Relaxed structures from a DFT study of W at the coincidence interface of Mo(110) with β-Si3N4(0001)

They can include metastable forms and reference structures, such as a clean host or a free molecule. Learned potentials proposed many of the starting structures, and made any amorphous part.

A periodic cell (Mo89N64Si48W), relaxed in r2SCAN with the first 43 atoms held:
202
Lattice="0 7.7175 0 -13.6428 0 0 -1.589 -1.1952 25.0863" pbc="T T T"
Mo -8.42 0.877 0.298
Mo -11.044 1.123 0.42
Mo -5.679 1.087 0.377
Mo -12.134 3.573 0.398
Mo -6.43 3.648 0.365
Mo -1.152 3.65 0.389
Mo -9.145 3.692 0.401
Mo -12.894 6.326 0.419
Mo -1.97 6.362 0.403
Mo -0.095 1.065 0.539
Mo -3.803 3.901 0.468
Mo -4.747 6.328 0.488
Mo -2.956 1.171 0.599
Mo -10.226 6.048 0.669
Mo -7.429 6.262 0.733
N -11.529 1.501 22.033
N -2.222 1.028 22.066
N -6.637 1.457 22.091
Si -14.833 2.458 22.116
N -9.056 4.964 22.099
N -4.761 5.199 22.065
N -13.46 5.405 22.12
Si -10.848 -0.092 22.189
Si -8.401 1.648 22.213
Si -4.013 3.615 22.18
N -2.261 3.849 22.215
Si -1.586 5.47 22.223
Si -7.99 6.339 22.232
N -9.079 0.025 22.329
N -4.514 -0.034 23.431
Si -12.052 2.371 23.426
N -13.751 2.521 23.428
Si -2.784 0.249 23.51
Si -5.623 1.343 23.496
Si -12.49 5.491 23.542
Si -5.175 6.053 23.508
N -11.491 -0.788 23.635
N -8.998 2.539 23.582
N -4.45 2.666 23.573
N -11.335 4.028 23.596
Si -9.538 4.213 23.588
N -6.906 6.341 23.62
N -2.11 6.243 23.74
Mo -10.156 2.355 2.577
Mo -7.41 2.399 2.602
Mo -0.171 4.973 2.603
Mo -11.984 7.514 2.643
Mo -6.501 -0.108 2.719
Mo -12.905 2.391 2.698
Mo -4.704 2.437 2.674
Mo -1.974 2.444 2.658
Mo -11.082 4.908 2.683
Mo -8.314 4.923 2.745
Mo -5.595 4.966 2.724
Mo -2.884 5.01 2.677
Mo -9.25 7.546 2.683
Mo -1.073 7.535 2.671
Mo -3.81 7.554 2.68
Mo -13.807 1.113 4.889
Mo -11.073 1.098 4.895
Mo -8.356 1.107 4.883
Mo -5.607 1.119 4.89
Mo -2.882 1.116 4.909
Mo -11.992 3.662 4.893
Mo -9.254 3.661 4.889
Mo -6.515 3.675 4.908
Mo -3.78 3.691 4.91
Mo -1.069 3.697 4.906
Mo -12.893 6.248 4.888
Mo -10.174 6.246 4.897
Mo -7.434 6.254 4.918
Mo -4.708 6.254 4.917
Mo -1.973 6.261 4.909
Mo -11.994 -0.179 7.119
Mo -9.252 -0.176 7.11
Mo -6.519 -0.176 7.142
Mo -3.782 -0.172 7.141
Mo -1.071 -0.17 7.135
Mo -12.899 2.4 7.125
Mo -10.165 2.389 7.107
Mo -7.422 2.404 7.115
Mo -4.692 2.406 7.123
Mo -1.98 2.407 7.137
Mo -13.806 4.966 7.148
Mo -11.082 4.959 7.121
Mo -8.351 4.966 7.114
Mo -5.595 4.976 7.142
Mo -2.881 4.986 7.157
Mo -11.082 1.124 9.321
W -8.335 1.12 9.317
Mo -5.623 1.051 9.317
Mo -9.251 3.675 9.332
Mo -6.534 3.695 9.299
Mo -10.165 6.227 9.347
Mo -7.428 6.234 9.347
Mo -12.885 6.254 9.333
Mo -2.897 1.089 9.368
Mo -13.833 1.161 9.365
Mo -11.96 3.661 9.379
Mo -3.786 3.695 9.39
Mo -1.08 3.7 9.391
Mo -4.726 6.241 9.433
Mo -2.001 6.268 9.422
Mo -9.199 -0.158 11.411
Mo -4.756 2.419 11.37
Mo -1.045 -0.177 11.545
Mo -12.022 -0.146 11.469
Mo -7.406 2.417 11.492
Mo -13.595 4.969 11.501
Mo -6.495 -0.09 11.622
Mo -10.197 2.336 11.586
Mo -12.896 2.358 11.588
Mo -8.324 4.843 11.557
Mo -10.98 5.025 11.589
Mo -5.672 5.044 11.647
Mo -2.079 2.272 11.725
Mo -2.869 5.001 11.663
Mo -3.8 -0.064 11.763
N -2.349 0.673 13.137
N -11.555 1.414 13.348
N -2.365 3.641 13.361
N -6.795 1.326 13.45
Si -4.111 3.513 13.499
N -9.134 4.976 13.522
N -4.664 5.182 13.499
Si -1.351 6.103 13.468
Si -10.904 -0.301 13.575
Si -8.532 1.591 13.58
Si -14.309 3.351 13.593
Si -8.016 6.33 13.575
N -9.173 -0.046 13.666
N -13.668 5.001 13.79
N -4.597 0.014 14.708
Si -2.838 0.254 14.806
Si -5.705 1.397 14.831
N -11.365 3.851 14.843
Si -12.044 2.224 14.854
Si -9.614 4.071 14.903
Si -5.249 6.095 14.858
N -13.785 2.463 14.977
N -8.919 2.473 15.014
N -4.619 2.767 14.975
Si -12.442 5.213 15.013
N -7.007 6.262 14.987
N -2.035 6.437 15
N -11.456 6.655 15.026
N -2.327 1.085 16.283
N -11.59 1.398 16.337
N -6.63 1.423 16.344
Si -1.228 2.456 16.331
N -2.277 3.879 16.283
N -4.772 5.279 16.34
Si -10.859 -0.2 16.425
N -9.1 -0.013 16.402
Si -8.386 1.604 16.417
Si -4.046 3.668 16.354
N -9.115 4.897 16.376
N -13.434 5.295 16.447
Si -1.553 5.486 16.379
Si -8.039 6.29 16.408
N -4.567 0.014 17.735
Si -2.809 0.212 17.745
Si -5.616 1.432 17.77
Si -12.113 2.267 17.762
N -13.884 2.408 17.779
N -8.865 2.47 17.849
N -4.552 2.842 17.803
N -11.391 3.877 17.797
Si -9.624 4.063 17.818
Si -5.282 6.118 17.783
N -7.047 6.279 17.843
N -2.05 6.335 17.819
Si -12.435 5.297 17.862
N -11.37 6.704 17.872
N -2.288 1.032 19.202
N -11.604 1.439 19.211
N -6.599 1.462 19.227
Si -1.229 2.445 19.219
N -2.273 3.867 19.239
N -4.794 5.264 19.224
Si -10.842 -0.152 19.293
N -9.082 0.023 19.321
Si -8.362 1.632 19.292
Si -4.033 3.671 19.251
N -9.101 4.908 19.254
N -13.434 5.344 19.287
Si -1.564 5.481 19.278
Si -8.037 6.316 19.295
Si -2.8 0.191 20.648
Si -12.102 2.321 20.624
N -13.868 2.448 20.641
N -11.359 -0.964 20.747
N -4.562 0.003 20.676
Si -5.607 1.427 20.663
N -8.862 2.483 20.729
N -4.522 2.813 20.691
N -11.383 3.932 20.715
Si -9.605 4.087 20.705
Si -12.428 5.352 20.709
Si -5.279 6.104 20.669
N -7.038 6.31 20.731
N -2.075 6.305 20.732

A slab (Mo89N64Si48W), relaxed in r2SCAN with the first 43 atoms held:
202
Lattice="0 7.7175 0 -13.6428 0 0 0 0 36.51" pbc="T T F"
N -2.222 1.028 15.489
N -11.529 1.501 15.456
N -6.637 1.457 15.515
Si -1.19 2.458 15.539
N -9.056 4.964 15.523
N -4.761 5.199 15.489
N -13.46 5.405 15.544
Si -8.401 1.648 15.637
Si -4.013 3.615 15.604
N -2.261 3.849 15.639
Si -1.586 5.47 15.646
Si -10.848 7.625 15.613
Si -7.99 6.339 15.655
N -9.079 0.025 15.752
Si -12.052 2.371 16.849
Si -2.784 0.249 16.934
Si -5.623 1.343 16.92
N -0.108 2.521 16.851
Si -5.175 6.053 16.932
N -4.514 7.683 16.855
N -8.998 2.539 17.006
N -4.45 2.666 16.996
N -11.335 4.028 17.02
Si -9.538 4.213 17.011
Si -12.49 5.491 16.966
N -6.906 6.341 17.044
N -11.491 6.929 17.059
N -2.11 6.243 17.164
Mo -10.009 7.399 18.808
Mo -0.08 2.378 18.908
Mo -10.734 2.497 18.911
Mo -8.019 2.453 18.875
Mo -2.741 2.455 18.899
Mo -0.84 5.131 18.929
Mo -3.559 5.167 18.913
Mo -12.633 7.645 18.93
Mo -7.268 7.608 18.887
Mo -5.392 2.706 18.978
Mo -6.336 5.132 18.998
Mo -1.684 7.586 19.049
Mo -4.545 7.692 19.109
Mo -11.815 4.852 19.179
Mo -9.018 5.067 19.243
N -2.411 3.795 6.498
N -9.098 0.029 6.714
N -1.873 0.23 6.81
N -11.558 1.437 6.896
N -6.64 1.445 6.904
N -9.15 4.947 6.909
N -4.888 5.223 6.894
Si -10.786 0.058 7.146
Si -8.218 1.483 7.146
Si -3.953 3.922 7.08
N -0.086 5.214 7.131
Si -8.269 6.264 7.151
Si -1.349 6.432 7.175
Si -0.992 3.717 7.253
N -4.593 0.026 8.237
Si -5.609 1.453 8.237
Si -12.1 2.283 8.241
Si -5.3 6.111 8.231
Si -2.848 0.13 8.27
N -0.218 2.624 8.313
N -4.47 2.808 8.323
N -11.4 3.899 8.257
Si -9.632 4.082 8.264
N -8.933 2.447 8.365
Si -12.441 5.278 8.38
N -7.088 6.367 8.373
N -11.387 6.698 8.351
N -2.233 6.223 8.602
N -2.277 1.004 9.723
Si -1.247 2.401 9.745
N -2.271 3.824 9.749
N -9.125 0.025 9.761
N -11.676 1.431 9.754
N -6.597 1.494 9.77
Si -8.353 1.641 9.828
Si -4.068 3.679 9.782
N -9.122 4.884 9.786
N -4.857 5.258 9.766
N -13.419 5.353 9.849
Si -8.071 6.301 9.834
Si -10.896 7.575 9.833
Si -1.565 5.426 9.914
N -4.567 0.004 11.195
Si -2.807 0.184 11.188
Si -5.607 1.429 11.199
Si -12.132 2.286 11.192
N -0.251 2.418 11.192
N -4.537 2.831 11.229
N -11.397 3.889 11.23
Si -9.633 4.071 11.232
Si -5.298 6.115 11.2
N -8.873 2.477 11.257
Si -12.431 5.311 11.273
N -7.071 6.307 11.257
N -2.06 6.304 11.319
N -11.371 6.725 11.269
N -2.283 1.023 12.635
N -11.609 1.448 12.633
Si -1.236 2.44 12.642
N -4.817 5.254 12.648
N -9.09 0.032 12.725
N -6.601 1.466 12.653
Si -8.361 1.639 12.707
Si -4.037 3.67 12.677
N -2.274 3.861 12.686
N -9.106 4.912 12.674
N -13.427 5.346 12.711
Si -1.56 5.468 12.747
Si -8.046 6.323 12.716
Si -10.847 7.578 12.707
Si -12.103 2.324 14.05
N -4.564 0 14.109
Si -2.805 0.191 14.077
Si -5.609 1.426 14.088
N -0.224 2.45 14.063
N -8.862 2.484 14.148
N -4.523 2.81 14.117
N -11.38 3.932 14.144
Si -9.604 4.088 14.127
Si -12.423 5.352 14.133
Si -5.284 6.102 14.091
N -7.044 6.315 14.151
N -2.078 6.306 14.179
N -11.358 6.758 14.162
Mo -11.743 1.156 21.086
Mo -9.006 1.2 21.11
Mo -1.761 3.774 21.105
Mo -13.57 6.316 21.148
Mo -6.296 1.239 21.183
Mo -3.564 1.243 21.162
Mo -0.849 1.191 21.208
Mo -12.67 3.708 21.193
Mo -7.192 3.768 21.232
Mo -4.476 3.811 21.184
Mo -10.842 6.345 21.191
Mo -2.664 6.336 21.179
Mo -8.095 6.412 21.231
Mo -5.406 6.359 21.187
Mo -9.905 3.723 21.252
Mo -13.577 2.461 23.393
Mo -10.843 2.465 23.404
Mo -8.11 2.476 23.422
Mo -5.376 2.489 23.408
Mo -2.66 2.495 23.402
Mo -0.839 5.047 23.394
Mo -11.762 5.052 23.409
Mo -9.033 5.06 23.431
Mo -6.303 5.055 23.42
Mo -3.568 5.063 23.402
Mo -12.658 7.615 23.407
Mo -9.947 7.633 23.4
Mo -7.209 7.639 23.4
Mo -4.476 7.636 23.413
Mo -1.752 7.628 23.391
Mo -11.759 1.191 25.63
Mo -9.028 1.194 25.643
Mo -6.299 1.2 25.642
Mo -3.568 1.197 25.629
Mo -0.842 1.195 25.624
Mo -12.665 3.765 25.631
Mo -9.938 3.765 25.634
Mo -7.207 3.769 25.644
Mo -4.478 3.773 25.642
Mo -1.75 3.767 25.627
Mo -13.579 6.339 25.629
Mo -10.848 6.34 25.643
Mo -8.121 6.345 25.646
Mo -5.388 6.348 25.64
Mo -2.658 6.341 25.633
W -13.578 2.479 27.869
Mo -10.848 2.482 27.879
Mo -8.122 2.48 27.88
Mo -5.388 2.48 27.879
Mo -2.662 2.479 27.873
Mo -11.76 5.05 27.875
Mo -9.029 5.056 27.883
Mo -6.3 5.052 27.881
Mo -3.572 5.053 27.876
Mo -0.843 5.054 27.875
Mo -12.67 7.624 27.875
Mo -9.942 7.624 27.879
Mo -7.21 7.628 27.882
Mo -4.482 7.624 27.878
Mo -1.755 7.626 27.876
Mo -11.766 1.195 30.001
Mo -9.033 1.194 30.008
Mo -6.301 1.192 30.005
Mo -3.572 1.194 30.007
Mo -0.846 1.194 30.011
Mo -12.667 3.767 30.013
Mo -9.943 3.764 30.006
Mo -7.21 3.766 30.005
Mo -4.478 3.767 30.005
Mo -1.749 3.766 29.998
Mo -13.58 6.337 30.003
Mo -10.85 6.34 30.008
Mo -8.125 6.337 30.006
Mo -5.391 6.338 30.005
Mo -2.664 6.34 30.002

A slab (Mo89N64Si48W), relaxed in r2SCAN with the first 43 atoms held:
202
Lattice="0 7.7175 0 -13.6428 0 0 0 0 36.51" pbc="T T F"
N -2.222 1.028 15.489
N -11.529 1.501 15.456
N -6.637 1.457 15.515
Si -1.19 2.458 15.539
N -9.056 4.964 15.523
N -4.761 5.199 15.489
N -13.46 5.405 15.544
Si -8.401 1.648 15.637
Si -4.013 3.615 15.604
N -2.261 3.849 15.639
Si -1.586 5.47 15.646
Si -10.848 7.625 15.613
Si -7.99 6.339 15.655
N -9.079 0.025 15.752
Si -12.052 2.371 16.849
Si -2.784 0.249 16.934
Si -5.623 1.343 16.92
N -0.108 2.521 16.851
Si -5.175 6.053 16.932
N -4.514 7.683 16.855
N -8.998 2.539 17.006
N -4.45 2.666 16.996
N -11.335 4.028 17.02
Si -9.538 4.213 17.011
Si -12.49 5.491 16.966
N -6.906 6.341 17.044
N -11.491 6.929 17.059
N -2.11 6.243 17.164
Mo -10.009 7.399 18.808
Mo -0.08 2.378 18.908
Mo -10.734 2.497 18.911
Mo -8.019 2.453 18.875
Mo -2.741 2.455 18.899
Mo -0.84 5.131 18.929
Mo -3.559 5.167 18.913
Mo -12.633 7.645 18.93
Mo -7.268 7.608 18.887
Mo -5.392 2.706 18.978
Mo -6.336 5.132 18.998
Mo -1.684 7.586 19.049
Mo -4.545 7.692 19.109
Mo -11.815 4.852 19.179
Mo -9.018 5.067 19.243
N -2.411 3.796 6.497
N -9.098 0.029 6.714
N -1.874 0.229 6.808
N -11.558 1.438 6.895
N -6.641 1.445 6.904
N -9.151 4.947 6.908
N -4.888 5.223 6.893
Si -10.787 0.058 7.146
Si -8.218 1.483 7.146
Si -3.954 3.922 7.079
N -0.086 5.213 7.13
Si -8.27 6.264 7.151
Si -1.35 6.431 7.174
Si -0.993 3.717 7.253
N -4.594 0.026 8.237
Si -5.61 1.453 8.237
Si -12.1 2.283 8.24
Si -5.301 6.111 8.231
Si -2.849 0.13 8.27
N -0.218 2.624 8.313
N -4.47 2.808 8.323
N -11.401 3.899 8.257
Si -9.632 4.082 8.263
N -8.933 2.447 8.364
Si -12.441 5.278 8.38
N -7.088 6.367 8.373
N -11.387 6.699 8.35
N -2.234 6.223 8.602
N -2.277 1.004 9.723
Si -1.247 2.401 9.745
N -2.271 3.824 9.749
N -9.125 0.025 9.761
N -11.676 1.431 9.754
N -6.597 1.494 9.77
Si -8.353 1.641 9.828
Si -4.068 3.679 9.782
N -9.122 4.884 9.786
N -4.857 5.258 9.766
N -13.419 5.354 9.849
Si -8.071 6.301 9.834
Si -10.896 7.575 9.833
Si -1.565 5.426 9.914
N -4.567 0.004 11.195
Si -2.807 0.184 11.188
Si -5.607 1.429 11.199
Si -12.132 2.286 11.192
N -0.251 2.417 11.192
N -4.537 2.831 11.229
N -11.397 3.889 11.229
Si -9.633 4.071 11.232
Si -5.298 6.115 11.2
N -8.873 2.476 11.257
Si -12.432 5.311 11.273
N -7.071 6.307 11.256
N -2.06 6.304 11.318
N -11.371 6.725 11.268
N -2.283 1.023 12.635
N -11.609 1.448 12.633
Si -1.236 2.44 12.641
N -4.817 5.254 12.648
N -9.09 0.032 12.725
N -6.601 1.466 12.653
Si -8.361 1.639 12.707
Si -4.037 3.67 12.677
N -2.274 3.861 12.686
N -9.107 4.912 12.673
N -13.426 5.346 12.71
Si -1.56 5.468 12.747
Si -8.046 6.323 12.716
Si -10.847 7.578 12.707
Si -12.103 2.324 14.05
N -4.565 0 14.109
Si -2.805 0.191 14.078
Si -5.608 1.426 14.088
N -0.224 2.45 14.062
N -8.862 2.483 14.148
N -4.523 2.81 14.117
N -11.38 3.932 14.145
Si -9.604 4.088 14.126
Si -12.423 5.352 14.133
Si -5.284 6.102 14.091
N -7.044 6.315 14.151
N -2.078 6.306 14.178
N -11.358 6.758 14.162
Mo -11.742 1.156 21.086
Mo -9.006 1.2 21.11
Mo -1.759 3.775 21.105
Mo -13.569 6.317 21.148
Mo -6.296 1.239 21.183
Mo -3.563 1.244 21.162
Mo -0.848 1.192 21.208
Mo -12.67 3.709 21.193
Mo -7.191 3.768 21.232
Mo -4.475 3.812 21.184
Mo -10.842 6.345 21.191
Mo -2.662 6.337 21.179
Mo -8.095 6.412 21.231
Mo -5.405 6.359 21.186
Mo -9.904 3.724 21.252
Mo -13.575 2.462 23.394
Mo -10.842 2.466 23.404
Mo -8.109 2.477 23.422
Mo -5.375 2.49 23.408
Mo -2.657 2.496 23.402
Mo -0.837 5.048 23.394
Mo -11.761 5.052 23.41
Mo -9.031 5.061 23.431
Mo -6.301 5.056 23.419
Mo -3.566 5.064 23.401
Mo -12.657 7.616 23.407
Mo -9.946 7.634 23.399
Mo -7.208 7.64 23.4
Mo -4.475 7.637 23.413
Mo -1.749 7.629 23.392
Mo -11.757 1.192 25.63
Mo -9.026 1.196 25.644
Mo -6.297 1.202 25.64
Mo -3.564 1.2 25.629
Mo -0.839 1.196 25.625
Mo -12.664 3.765 25.633
Mo -9.937 3.766 25.635
Mo -7.206 3.77 25.643
Mo -4.476 3.772 25.64
Mo -1.748 3.767 25.628
Mo -13.577 6.34 25.631
Mo -10.846 6.342 25.644
Mo -8.119 6.347 25.645
Mo -5.386 6.35 25.635
Mo -2.656 6.341 25.632
Mo -13.576 2.48 27.871
Mo -10.847 2.484 27.88
Mo -8.12 2.482 27.88
Mo -5.385 2.481 27.88
Mo -2.657 2.481 27.874
Mo -11.758 5.053 27.875
Mo -9.027 5.058 27.884
Mo -6.298 5.054 27.874
Mo -3.567 5.052 27.875
Mo -0.84 5.054 27.876
Mo -12.667 7.628 27.876
Mo -9.941 7.626 27.879
Mo -7.209 7.631 27.881
Mo -4.479 7.626 27.871
Mo -1.752 7.625 27.875
Mo -11.761 1.197 30.003
Mo -9.029 1.204 30.005
Mo -6.299 1.191 30.012
Mo -3.573 1.185 30.01
Mo -0.844 1.195 30.006
Mo -12.665 3.767 30.004
Mo -9.939 3.768 30.007
Mo -7.199 3.781 30.009
Mo -4.473 3.773 30.011
Mo -1.748 3.762 29.999
Mo -13.576 6.338 30.002
Mo -10.849 6.344 30.006
Mo -8.114 6.343 30.012
W -5.388 6.341 29.989
Mo -2.666 6.338 30.008

A slab (Mo90N64Si48W), relaxed in r2SCAN with the first 43 atoms held:
203
Lattice="0 7.7175 0 -13.6428 0 0 0 0 36.51" pbc="T T F"
N -2.222 1.028 15.489
N -11.529 1.501 15.456
N -6.637 1.457 15.515
Si -1.19 2.458 15.539
N -9.056 4.964 15.523
N -4.761 5.199 15.489
N -13.46 5.405 15.544
Si -8.401 1.648 15.637
Si -4.013 3.615 15.604
N -2.261 3.849 15.639
Si -1.586 5.47 15.646
Si -10.848 7.625 15.613
Si -7.99 6.339 15.655
N -9.079 0.025 15.752
Si -12.052 2.371 16.849
Si -2.784 0.249 16.934
Si -5.623 1.343 16.92
N -0.108 2.521 16.851
Si -5.175 6.053 16.932
N -4.514 7.683 16.855
N -8.998 2.539 17.006
N -4.45 2.666 16.996
N -11.335 4.028 17.02
Si -9.538 4.213 17.011
Si -12.49 5.491 16.966
N -6.906 6.341 17.044
N -11.491 6.929 17.059
N -2.11 6.243 17.164
Mo -10.009 7.399 18.808
Mo -0.08 2.378 18.908
Mo -10.734 2.497 18.911
Mo -8.019 2.453 18.875
Mo -2.741 2.455 18.899
Mo -0.84 5.131 18.929
Mo -3.559 5.167 18.913
Mo -12.633 7.645 18.93
Mo -7.268 7.608 18.887
Mo -5.392 2.706 18.978
Mo -6.336 5.132 18.998
Mo -1.684 7.586 19.049
Mo -4.545 7.692 19.109
Mo -11.815 4.852 19.179
Mo -9.018 5.067 19.243
N -2.481 3.863 6.545
N -9.032 0.096 6.671
Si -8.322 1.78 6.739
N -1.9 0.246 6.813
W -7.293 3.972 6.759
Si -7.964 6.378 6.801
N -11.539 1.44 6.903
N -6.599 1.911 7.004
N -5.275 4.815 7.001
Si -4.006 3.735 7.137
N -8.943 4.931 7.085
N -0.117 5.225 7.128
Si -10.674 0.109 7.154
Si -1.351 6.46 7.181
Si -1.039 3.743 7.295
N -4.626 7.659 8.139
Si -12.103 2.287 8.222
N -11.427 3.926 8.237
Si -2.875 0.122 8.272
Si -5.613 1.416 8.289
N -8.878 2.533 8.341
N -0.235 2.623 8.297
Si -5.387 6.047 8.265
N -11.344 6.707 8.319
N -4.351 2.658 8.419
Si -9.686 4.099 8.372
Si -12.442 5.322 8.363
N -7.083 6.447 8.388
N -2.259 6.213 8.591
N -9.14 0.073 9.742
N -2.277 0.983 9.724
N -11.685 1.45 9.742
Si -1.237 2.38 9.746
N -2.245 3.82 9.749
N -6.591 1.464 9.779
Si -8.349 1.672 9.772
Si -4.026 3.638 9.828
N -9.165 4.948 9.821
N -4.849 5.21 9.757
N -13.417 5.386 9.833
Si -8.09 6.357 9.794
Si -10.892 7.593 9.817
Si -1.559 5.434 9.911
Si -2.807 0.171 11.194
Si -5.61 1.409 11.212
Si -12.128 2.295 11.19
N -0.251 2.409 11.189
N -8.853 2.499 11.238
N -11.399 3.9 11.222
Si -5.316 6.096 11.193
N -7.082 6.308 11.24
N -4.567 7.701 11.165
N -4.524 2.806 11.256
Si -9.629 4.087 11.251
Si -12.427 5.329 11.266
N -2.063 6.294 11.316
N -11.378 6.744 11.256
N -2.284 1.016 12.633
N -11.604 1.458 12.628
Si -1.235 2.434 12.643
N -4.825 5.245 12.643
N -9.089 0.038 12.712
N -6.6 1.46 12.655
Si -8.363 1.647 12.691
Si -4.038 3.665 12.694
N -2.275 3.856 12.683
N -9.11 4.921 12.687
N -13.426 5.349 12.703
Si -1.556 5.463 12.749
Si -8.046 6.329 12.708
Si -10.845 7.585 12.7
Si -2.804 0.188 14.081
Si -5.611 1.422 14.093
Si -12.1 2.326 14.051
N -0.224 2.448 14.059
N -8.86 2.484 14.141
N -4.524 2.806 14.124
N -11.381 3.934 14.142
Si -9.603 4.088 14.132
Si -12.422 5.355 14.132
Si -5.289 6.1 14.091
N -7.045 6.317 14.146
N -4.564 7.715 14.098
N -2.079 6.302 14.175
N -11.359 6.763 14.155
Mo -11.739 1.159 21.085
Mo -9.002 1.204 21.109
Mo -1.756 3.778 21.105
Mo -13.566 6.319 21.148
Mo -6.292 1.243 21.183
Mo -3.56 1.247 21.162
Mo -0.845 1.194 21.207
Mo -12.667 3.711 21.193
Mo -7.188 3.772 21.232
Mo -4.472 3.815 21.183
Mo -10.838 6.349 21.19
Mo -2.66 6.34 21.179
Mo -8.091 6.415 21.231
Mo -5.402 6.362 21.187
Mo -9.901 3.727 21.253
Mo -13.569 2.467 23.394
Mo -10.836 2.471 23.404
Mo -8.102 2.483 23.422
Mo -5.369 2.496 23.407
Mo -2.652 2.501 23.402
Mo -11.755 5.058 23.41
Mo -9.025 5.067 23.43
Mo -6.295 5.062 23.419
Mo -3.56 5.07 23.401
Mo -0.831 5.054 23.394
Mo -12.651 7.621 23.406
Mo -9.939 7.639 23.399
Mo -7.201 7.646 23.4
Mo -4.469 7.643 23.413
Mo -1.743 7.635 23.392
Mo -11.748 1.2 25.629
Mo -9.017 1.204 25.642
Mo -6.288 1.21 25.641
Mo -3.556 1.207 25.629
Mo -0.83 1.205 25.624
Mo -12.655 3.773 25.632
Mo -9.929 3.774 25.634
Mo -7.196 3.779 25.643
Mo -4.467 3.781 25.641
Mo -1.739 3.776 25.627
Mo -13.568 6.348 25.63
Mo -2.647 6.35 25.633
Mo -10.837 6.35 25.643
Mo -8.11 6.354 25.645
Mo -5.377 6.358 25.639
Mo -13.564 2.49 27.871
Mo -10.837 2.494 27.879
Mo -8.109 2.492 27.879
Mo -5.374 2.491 27.878
Mo -2.646 2.49 27.873
Mo -11.747 5.063 27.873
Mo -9.016 5.068 27.882
Mo -6.287 5.064 27.88
Mo -3.557 5.063 27.875
Mo -0.83 5.063 27.875
Mo -12.656 7.637 27.875
Mo -9.93 7.637 27.878
Mo -7.197 7.639 27.881
Mo -4.468 7.635 27.877
Mo -1.741 7.636 27.874
Mo -11.749 1.207 30.003
Mo -9.018 1.208 30.005
Mo -6.286 1.205 30.003
Mo -3.554 1.207 30.005
Mo -0.83 1.208 30.003
Mo -12.653 3.78 30.005
Mo -9.929 3.778 30.005
Mo -7.195 3.78 30.004
Mo -4.462 3.78 30.003
Mo -1.735 3.78 29.999
Mo -8.109 6.35 30.005
Mo -13.565 6.351 30.002
Mo -10.836 6.354 30.007
Mo -5.376 6.352 30.004
Mo -2.647 6.353 30.001
